Relaxed point defects in Sb3AsTe6 (P21/m)

Each is one defect in a periodic cell, named by the atoms that it adds and removes. Nearby atoms may have rearranged, and its site needn't be the most stable one. Unless it was free, the lattice is the bulk crystal's, which may come from another functional.

One interstitial Br atom (As6BrSb18Te36, charge -1), relaxed in r2SCAN+rVV10:
61
Lattice="0 -12.5867 0 -13.1552 0 0.2349 4.7847 0 -12.2627" pbc="T T T"
As 1.899 -3.133 -11.897
As 1.858 -11.478 -11.795
As 1.899 -7.346 -11.793
Te -3.602 -7.285 -11.417
Te 3.65 -5.322 -11.35
Te -3.443 -11.553 -11.342
Te 3.612 -9.502 -11.287
Te -3.444 -3.122 -11.348
Te 3.549 -1.061 -11.29
Sb -1.449 -9.361 -10.496
Sb -1.401 -5.233 -10.515
Sb -1.337 -1.028 -10.437
Te 0.592 -3.262 -9.632
Te 0.489 -11.315 -9.546
Te 0.618 -7.306 -9.49
Te -6.245 -11.499 -9.059
Te -6.268 -3.196 -9.09
Te -6.256 -7.364 -9.018
Sb -8.975 -7.322 -8.288
Sb -8.92 -11.606 -8.158
Sb -8.94 -3.042 -8.179
Br 1.755 -0.992 -7.595
Te -2.786 -9.44 -7.469
Te -2.791 -5.25 -7.495
Te -2.39 -1.041 -7.492
Sb -5.482 -1.057 -6.972
Sb -5.722 -5.239 -6.858
Sb -5.723 -9.448 -6.827
Te -8.816 -9.431 -6.25
Te -8.806 -5.261 -6.268
Te -8.299 -1.068 -6.146
Te 0.633 -7.342 -5.572
Te 0.738 -3.335 -5.558
Te 0.719 -11.337 -5.54
Sb -2.411 -11.53 -5.284
Sb -2.547 -7.345 -5.274
Sb -2.417 -3.176 -5.298
Te -5.386 -11.612 -4.728
Te -5.469 -7.342 -4.678
Te -5.377 -3.11 -4.735
Sb 0.711 -1.087 -3.687
Sb 0.561 -9.391 -3.5
Sb 0.573 -5.317 -3.527
Te -2.254 -9.43 -3.074
Te -2.238 -5.24 -3.075
Te -2.061 -1.058 -3.1
Te -9.213 -9.484 -2.522
Te -9.237 -5.22 -2.546
Te -9.148 -1.069 -2.548
Sb -7.049 -11.558 -1.702
Sb -7.174 -7.342 -1.744
Sb -7.054 -3.151 -1.716
Te -5.06 -9.4 -0.863
Te -5.026 -5.29 -0.877
Te -4.978 -1.076 -0.905
Te -12.142 -3.075 -0.753
Te -12.109 -11.535 -0.728
Te -12.113 -7.314 -0.503
As -10.382 -1.084 -0.215
As -10.355 -9.512 -0.138
As -10.355 -5.264 -0.147

One interstitial Br atom (As6BrSb18Te36, charge +1), relaxed in r2SCAN+rVV10:
61
Lattice="0 -12.5867 0 -13.1552 0 0.2349 4.7847 0 -12.2627" pbc="T T T"
As 1.891 -11.254 -11.995
As 1.841 -3.487 -11.96
As 1.99 -7.345 -11.753
Te 3.733 -5.313 -11.267
Te -3.403 -11.519 -11.24
Te 3.721 -9.419 -11.235
Te -3.414 -3.125 -11.242
Te -3.398 -7.301 -11.033
Sb -1.329 -9.418 -10.366
Sb -1.251 -1.036 -10.401
Sb -1.382 -5.232 -10.3
Br -8.256 -0.969 -10.12
Te 0.846 -11.555 -9.61
Te 0.843 -3.093 -9.564
Te 0.703 -7.289 -9.45
Te -6.339 -7.323 -8.91
Te -6.114 -3.318 -8.757
Te -6.155 -11.286 -8.741
Sb -8.965 -11.389 -8.181
Sb -9.064 -7.273 -8.195
Sb -8.916 -3.185 -8.197
Te -2.836 -1.031 -7.417
Te -2.941 -9.348 -7.321
Te -2.922 -5.368 -7.339
Sb -5.78 -1.013 -6.723
Sb -5.871 -9.327 -6.595
Sb -5.844 -5.285 -6.619
Te -8.989 -9.348 -6.153
Te -8.964 -5.223 -6.152
Te -8.893 -1.044 -6.246
Te 0.515 -11.557 -5.793
Te 0.434 -7.329 -5.713
Te 0.556 -3.148 -5.746
Sb -2.572 -11.431 -5.332
Sb -2.57 -3.269 -5.343
Sb -2.603 -7.356 -4.996
Te -5.466 -3.121 -4.554
Te -5.508 -11.518 -4.55
Te -5.528 -7.31 -4.236
Sb 0.733 -9.493 -3.762
Sb 0.612 -1.083 -3.787
Sb 0.687 -5.274 -3.694
Te -2.221 -1.095 -3.162
Te -1.984 -9.5 -2.963
Te -2.049 -5.182 -2.962
Te -8.989 -9.445 -2.611
Te -9.061 -5.318 -2.473
Te -9.054 -1.085 -2.547
Sb -7.029 -11.574 -1.631
Sb -7.069 -7.404 -1.555
Sb -7.028 -3.179 -1.606
Te -11.999 -7.347 -0.796
Te -12.04 -3.121 -0.805
Te -4.985 -1.076 -0.803
Te -11.932 -11.439 -0.723
Te -4.961 -9.398 -0.748
Te -4.987 -5.315 -0.699
Te -1.298 -1.143 -0.447
As -10.243 -9.439 -0.264
As -10.274 -5.347 -0.174
As -10.276 -1.058 -0.225

One interstitial Br atom (As6BrSb18Te36, charge -3), relaxed in r2SCAN+rVV10:
61
Lattice="0 -12.5867 0 -13.1552 0 0.2349 4.7847 0 -12.2627" pbc="T T T"
As 2.019 -11.784 -11.925
As 1.976 -7.385 -11.759
As 1.816 -3.224 -11.77
Te -3.653 -11.478 -11.497
Te -3.459 -7.333 -11.434
Te -3.482 -3.125 -11.388
Te 3.601 -1.161 -11.307
Te 3.511 -5.222 -11.182
Te 3.825 -9.187 -10.966
Sb -1.369 -9.447 -10.599
Sb -1.428 -0.943 -10.558
Sb -1.447 -5.202 -10.453
Te 0.7 -11.544 -9.673
Te 0.507 -7.463 -9.586
Te 0.417 -2.925 -9.547
Te -6.184 -7.303 -9.066
Te -6.293 -3.089 -9.053
Te -6.243 -11.528 -9.042
Sb -9.01 -11.532 -8.412
Sb -8.927 -7.343 -8.374
Sb -8.957 -3.242 -8.076
Br 1.71 -5.176 -7.642
Te -2.79 -9.425 -7.509
Te -2.449 -5.236 -7.497
Te -2.796 -1.038 -7.494
Sb -5.716 -9.426 -6.872
Sb -5.574 -5.213 -6.902
Sb -5.746 -1.035 -6.833
Te -8.841 -9.464 -6.395
Te -8.816 -0.982 -6.251
Te -8.358 -5.235 -6.105
Te 0.626 -11.543 -5.659
Te 0.766 -7.528 -5.589
Te 0.728 -2.911 -5.573
Sb -2.517 -11.535 -5.305
Sb -2.379 -7.35 -5.299
Sb -2.408 -3.119 -5.289
Te -5.45 -11.498 -4.695
Te -5.349 -7.289 -4.72
Te -5.355 -3.126 -4.667
Sb 0.792 -5.261 -3.708
Sb 0.628 -9.535 -3.584
Sb 0.598 -0.991 -3.528
Te -2.176 -9.437 -3.071
Te -2.007 -5.238 -3.11
Te -2.225 -1.032 -3.091
Te -9.211 -9.359 -2.613
Te -9.088 -5.184 -2.614
Te -9.251 -1.019 -2.536
Sb -7.197 -11.466 -1.8
Sb -6.993 -7.262 -1.779
Sb -6.989 -3.044 -1.728
Te -5.023 -9.455 -0.947
Te -12.08 -7.246 -0.867
Te -5.003 -5.216 -0.905
Te -4.99 -0.967 -0.891
Te -12.111 -3.164 -0.823
Te -12.214 -11.475 -0.486
As -10.294 -5.186 -0.29
As -10.384 -9.353 -0.249
As -10.442 -0.98 -0.165
